Relaxed surfaces of SrPd2Al2 (P4/nmm)

Miller indices refer to the conventional cell with roughly a = 4.4 Å, c = 10.2 Å. A slab's termination, or an adsorbate's site, needn't be the most stable one. Unless it was free, the lattice is the bulk crystal's, which may come from another functional.

A (001) slab (16 Al, 16 Pd and 8 Sr atoms), relaxed in r2SCAN with the first 22 atoms held:
40
Lattice="6.3076 0 0 0 6.3076 0 0 0 35.5524" pbc="T T F"
Sr 4.731 0 12.618
Sr 1.577 3.154 12.618
Pd 1.577 0 13.913
Pd 4.731 3.154 13.913
Al 0 1.577 15.197
Al 3.154 1.577 15.197
Al 0 4.731 15.197
Al 3.154 4.731 15.197
Pd 4.731 0 16.481
Pd 1.577 3.154 16.481
Sr 1.577 0 17.776
Sr 4.731 3.154 17.776
Al 4.731 0 19.051
Al 1.577 3.154 19.051
Pd 0 1.577 20.235
Pd 3.154 1.577 20.235
Pd 0 4.731 20.235
Pd 3.154 4.731 20.235
Al 1.577 0 21.419
Al 4.731 3.154 21.419
Sr 4.731 0 22.694
Sr 1.577 3.154 22.694
Sr 1.577 0 7.784
Al 4.731 0 9.021
Al 1.577 3.154 9.021
Pd 3.162 1.585 10.088
Pd 6.299 1.585 10.088
Pd 3.162 4.722 10.088
Pd 6.299 4.722 10.088
Al 1.577 0 11.307
Al 4.731 3.154 11.322
Pd 1.577 0 23.96
Pd 4.731 3.154 24.014
Al 0.05 1.527 25.313
Al 3.104 1.527 25.313
Al 0.05 4.781 25.313
Al 3.104 4.781 25.313
Pd 4.731 0 26.445
Pd 1.577 3.154 26.445
Sr 4.731 3.154 27.738

A (001) slab (8 Al, 8 Pd and 4 Sr atoms), relaxed in r2SCAN with the first 10 atoms held:
20
Lattice="4.4602 0 0 0 4.4602 0 0 0 34.2774" pbc="T T F"
Pd 1.115 1.115 12.638
Al 3.345 1.115 13.922
Al 1.115 3.345 13.922
Pd 3.345 3.345 15.206
Sr 1.115 1.115 16.501
Al 3.345 3.345 17.776
Pd 3.345 1.115 18.96
Pd 1.115 3.345 18.96
Al 1.115 1.115 20.144
Sr 3.345 3.345 21.419
Al 3.345 3.345 7.786
Pd 3.345 1.115 8.817
Pd 1.115 3.345 8.817
Al 1.115 1.115 10.018
Sr 3.345 3.345 11.301
Pd 1.115 1.115 22.715
Al 3.345 1.115 24.025
Al 1.115 3.345 24.025
Pd 3.345 3.345 25.254
Sr 1.115 1.115 26.514

A (103) slab (16 Al, 16 Pd and 8 Sr atoms), relaxed in r2SCAN:
40
Lattice="4.4602 0 0 0 16.7502 0 0 0 24.7907" pbc="T T F"
Pd 1.115 10.393 7.9
Al 1.115 7.963 7.976
Al 3.345 1.833 8.073
Sr 1.115 13.67 8.201
Sr 3.345 5.237 8.281
Pd 3.345 16.135 8.254
Al 3.345 11.119 8.647
Pd 3.345 8.578 8.823
Pd 1.115 2.713 8.867
Al 1.115 0.194 9.106
Pd 1.115 6.834 10.19
Al 3.345 15.221 10.504
Pd 3.345 12.717 10.674
Al 1.115 4.376 10.772
Sr 1.115 10.172 10.928
Al 3.345 7.632 11.141
Sr 3.345 1.832 11.32
Pd 1.115 16.067 11.536
Pd 3.345 5.143 11.656
Al 1.115 13.518 11.734
Pd 1.115 3.417 13.135
Al 3.345 11.792 13.057
Pd 3.345 9.243 13.255
Sr 1.115 6.728 13.471
Al 1.115 0.928 13.65
Sr 3.345 15.138 13.863
Al 3.345 4.184 14.019
Pd 1.115 12.593 14.117
Al 1.115 10.089 14.286
Pd 3.345 1.726 14.601
Al 3.345 8.366 15.685
Pd 3.345 5.847 15.924
Pd 1.115 16.732 15.968
Al 1.115 14.191 16.144
Sr 1.115 3.323 16.509
Pd 1.115 9.175 16.537
Sr 3.345 11.64 16.59
Al 1.115 6.726 16.718
Al 3.345 0.597 16.814
Pd 3.345 14.917 16.89

A (100) slab (12 Al, 12 Pd and 6 Sr atoms), relaxed in r2SCAN:
30
Lattice="4.4602 0 0 0 10.0762 0 0 0 26.5504" pbc="T T F"
Al 1.115 1.273 7.647
Sr 1.115 7.706 7.658
Pd 1.115 3.814 7.836
Pd 3.345 0.194 7.913
Al 3.345 4.97 7.922
Pd 1.115 0.01 9.921
Al 3.345 8.91 9.929
Sr 3.345 2.437 9.967
Al 1.115 5.043 9.999
Pd 3.345 6.388 9.963
Al 3.345 5.019 12.113
Pd 3.345 0.004 12.162
Al 1.115 1.184 12.171
Pd 1.115 3.748 12.227
Sr 1.115 7.628 12.154
Pd 3.345 6.328 14.323
Sr 3.345 2.448 14.396
Al 1.115 5.057 14.437
Al 3.345 8.892 14.38
Pd 1.115 10.072 14.389
Al 1.115 1.166 16.622
Pd 1.115 3.688 16.587
Al 3.345 5.033 16.551
Sr 1.115 7.639 16.583
Pd 3.345 10.066 16.63
Al 1.115 5.106 18.629
Pd 1.115 9.883 18.637
Pd 3.345 6.262 18.715
Sr 3.345 2.371 18.893
Al 3.345 8.803 18.903

A (104) slab (20 Al, 20 Pd and 10 Sr atoms), relaxed in r2SCAN with the first 15 atoms held:
50
Lattice="4.4602 0 0 0 20.4895 0 0 0 26.3879" pbc="T T F"
Al 3.345 6.508 12.042
Pd 3.345 3.984 12.108
Sr 1.115 9.077 12.055
Pd 3.345 11.656 12.087
Al 3.345 14.229 12.108
Pd 1.115 2.043 13.204
Al 1.115 12.287 13.204
Pd 1.115 14.86 13.225
Sr 3.345 17.439 13.257
Al 1.115 20.008 13.27
Al 3.345 2.625 14.235
Sr 1.115 5.194 14.249
Pd 3.345 0.101 14.301
Pd 3.345 7.772 14.28
Al 3.345 10.345 14.301
Pd 3.345 19.211 7.808
Al 3.345 1.146 7.974
Sr 3.345 4.518 8.77
Al 1.115 19.848 8.8
Pd 1.115 1.915 8.932
Al 1.115 7.246 8.908
Pd 1.115 9.668 9.089
Sr 1.115 12.936 9.725
Pd 3.345 7.751 9.842
Al 3.345 10.308 9.907
Al 3.345 17.99 9.934
Pd 3.345 15.471 10.003
Al 1.115 16.132 10.925
Pd 1.115 5.86 10.959
Sr 3.345 0.758 11.134
Al 1.115 3.357 11.064
Pd 1.115 18.674 11.066
Al 1.115 8.467 15.362
Pd 1.115 10.978 15.417
Sr 3.345 13.573 15.447
Al 1.115 16.127 15.489
Pd 1.115 18.673 15.45
Pd 3.345 3.988 16.424
Al 3.345 19.222 16.388
Sr 1.115 1.433 16.517
Al 3.345 6.521 16.582
Pd 3.345 16.707 16.584
Al 1.115 4.767 17.403
Pd 1.115 7.241 17.469
Al 1.115 12.283 17.602
Pd 1.115 14.83 17.684
Sr 3.345 9.693 17.811
Pd 3.345 12.903 18.428
Sr 1.115 17.878 18.581
Al 3.345 15.31 18.655

A (112) slab (16 Al, 16 Pd and 8 Sr atoms), relaxed in r2SCAN:
40
Lattice="6.3076 0 0 0 11.8876 0 0 0 24.8366" pbc="T T F"
Al 0 10.132 7.885
Pd 0 4.41 8.119
Sr 3.154 11.352 8.211
Sr 3.154 5.546 8.268
Pd 1.651 8.456 8.532
Pd 4.656 8.456 8.532
Al 1.451 2.452 8.585
Al 4.857 2.452 8.585
Pd 0 0.459 9.007
Al 0 6.727 9.092
Pd 3.154 2.829 10.38
Al 3.154 8.753 10.444
Al 1.563 0.864 11.029
Al 4.745 0.864 11.029
Sr 0 3.993 11.146
Pd 1.579 6.842 11.09
Pd 4.729 6.842 11.09
Sr 0 9.749 11.141
Al 3.154 5.016 11.754
Pd 3.154 10.909 11.772
Pd 0 1.152 13.064
Al 0 7.045 13.082
Sr 3.154 2.312 13.696
Pd 1.575 5.22 13.746
Pd 4.733 5.22 13.746
Sr 3.154 8.069 13.69
Al 1.591 11.198 13.808
Al 4.717 11.198 13.808
Al 0 3.309 14.392
Pd 0 9.233 14.457
Al 3.154 5.335 15.744
Pd 3.154 11.602 15.829
Pd 1.503 3.606 16.305
Pd 4.805 3.606 16.305
Al 1.703 9.61 16.252
Al 4.605 9.61 16.252
Sr 0 0.71 16.625
Sr 0 6.516 16.568
Pd 3.154 7.652 16.718
Al 3.154 1.929 16.951

A (102) slab (16 Al, 16 Pd and 8 Sr atoms), relaxed in r2SCAN with the first 14 atoms held:
40
Lattice="4.4602 0 0 0 13.4574 0 0 0 28.7582" pbc="T T F"
Al 1.115 5.919 11.925
Al 3.345 0.077 12.709
Sr 3.345 3.486 12.749
Pd 3.345 6.805 12.709
Pd 3.345 11.095 13.528
Pd 1.115 1.038 13.56
Sr 1.115 8.647 14.339
Pd 1.115 5.327 14.379
Al 1.115 12.056 14.379
Al 3.345 6.214 15.164
Al 1.115 2.963 15.264
Pd 3.345 3.849 16.049
Al 3.345 10.578 16.049
Sr 3.345 0.53 16.089
Pd 1.115 11.269 8.051
Al 1.115 8.924 8.577
Al 3.345 12.171 8.6
Sr 3.345 6.342 9.325
Pd 3.345 9.712 9.298
Al 3.345 2.931 9.582
Pd 3.345 0.554 10.274
Pd 1.115 3.954 10.278
Al 1.115 1.526 10.985
Pd 1.115 8.231 10.971
Sr 1.115 11.566 11.038
Al 3.345 9.152 11.777
Pd 3.345 8.158 16.85
Pd 1.115 11.576 16.933
Sr 1.115 5.723 17.603
Pd 1.115 2.411 17.724
Al 1.115 9.17 17.676
Al 3.345 3.321 18.488
Al 1.115 0.023 18.669
Pd 3.345 0.973 19.215
Al 3.345 7.634 19.429
Sr 3.345 11.067 19.583
Pd 1.115 8.571 20.05
Pd 3.345 5.188 20.174
Al 1.115 6.19 20.794
Sr 1.115 2.72 20.907

A (101) slab (12 Al, 12 Pd and 6 Sr atoms), relaxed in r2SCAN:
30
Lattice="4.4602 0 0 0 11.0192 0 0 0 27.5868" pbc="T T F"
Sr 3.345 5.624 7.833
Al 3.345 2.316 8.939
Pd 1.115 7.825 8.95
Al 3.345 8.966 9.092
Pd 1.115 3.502 9.237
Pd 3.345 0.204 10.278
Al 1.115 5.804 10.303
Al 1.115 1.398 10.662
Pd 3.345 6.929 10.749
Sr 1.115 9.198 11.71
Sr 3.345 3.797 11.819
Al 3.345 0.546 12.793
Pd 1.115 6.06 12.801
Pd 1.115 1.708 13.275
Al 3.345 7.155 13.262
Al 1.115 4.052 14.324
Pd 3.345 9.499 14.312
Pd 3.345 5.146 14.786
Al 1.115 10.661 14.793
Sr 1.115 7.41 15.767
Sr 3.345 2.009 15.877
Pd 1.115 4.278 16.838
Al 3.345 9.808 16.925
Al 3.345 5.402 17.284
Pd 1.115 11.003 17.309
Pd 3.345 7.704 18.35
Al 1.115 2.24 18.494
Pd 3.345 3.382 18.637
Al 1.115 8.89 18.648
Sr 1.115 5.582 19.754

A (113) slab (20 Al, 20 Pd and 10 Sr atoms), relaxed in r2SCAN with the first 18 atoms held:
50
Lattice="6.3076 0 0 3.1538 13.822 0 0 0 26.5506" pbc="T T F"
Pd 1.577 5.187 11.42
Pd 4.731 5.187 11.42
Al 3.154 3.244 11.759
Sr 6.308 8.059 11.953
Pd 3.154 13.033 12.298
Al 4.731 11.018 12.569
Al 7.885 11.018 12.569
Pd 3.154 9.003 12.84
Sr 3.154 0.156 13.185
Al 6.308 4.97 13.38
Pd 1.577 3.028 13.719
Pd 4.731 3.028 13.719
Al 6.308 1.085 14.058
Sr 3.154 5.9 14.252
Pd 6.308 10.875 14.597
Al 4.731 8.859 14.868
Al 7.885 8.859 14.868
Pd 6.308 6.844 15.139
Pd 6.307 3.28 8.055
Al 1.555 1.36 8.207
Al 4.752 1.359 8.207
Pd 3.153 13.278 8.405
Sr 3.153 4.499 8.458
Al 6.307 9.153 8.923
Pd 4.735 7.299 9.237
Pd 7.879 7.299 9.238
Al 6.307 5.407 9.44
Sr 3.153 10.185 9.451
Pd 3.153 1.358 10.072
Al 4.798 13.083 10.271
Al 7.817 13.084 10.272
Pd 6.308 11.066 10.531
Sr 6.308 2.32 10.961
Al 3.154 7.161 11.108
Sr 3.154 11.839 15.454
Al 3.154 2.83 15.672
Pd 1.574 0.939 16.037
Pd 4.735 0.94 16.038
Al 6.308 12.76 16.297
Sr 6.308 3.838 16.663
Al 1.689 6.855 17.03
Al 4.62 6.855 17.03
Pd 3.154 8.88 16.951
Pd 3.154 4.819 17.173
Sr 6.308 9.726 17.904
Al 6.309 0.561 17.951
Pd 4.798 12.596 18.241
Pd 7.819 12.596 18.24
Al 3.154 10.804 18.536
Sr 3.154 1.553 18.796
